Relaxed crystal structures

MgSnAs2 (I-42d), relaxed in HSEsol:
{"group": "I-42d", "cell": {"a": 6.053, "c": 11.805}, "sites": [["Mg", "4a", 0, 0, 0], ["Sn", "4b", 0, 0, 0.5], ["As", "8d", 0.252, 0.25, 0.125]]}

BeSnAs2 (I-42d), relaxed in HSEsol:
{"group": "I-42d", "cell": {"a": 5.554, "c": 11.205}, "sites": [["Be", "4a", 0, 0, 0], ["Sn", "4b", 0, 0, 0.5], ["As", "8d", 0.1974, 0.25, 0.125]]}

BeGeAs2 (I-42d), relaxed in HSEsol:
{"group": "I-42d", "cell": {"a": 5.357, "c": 10.764}, "sites": [["Be", "4a", 0, 0, 0], ["Ge", "4b", 0, 0, 0.5], ["As", "8d", 0.2216, 0.25, 0.125]]}

BeSiAs2 (I-42d), relaxed in HSEsol:
{"group": "I-42d", "cell": {"a": 5.293, "c": 10.573}, "sites": [["Be", "4a", 0, 0, 0], ["Si", "4b", 0, 0, 0.5], ["As", "8d", 0.2323, 0.25, 0.125]]}
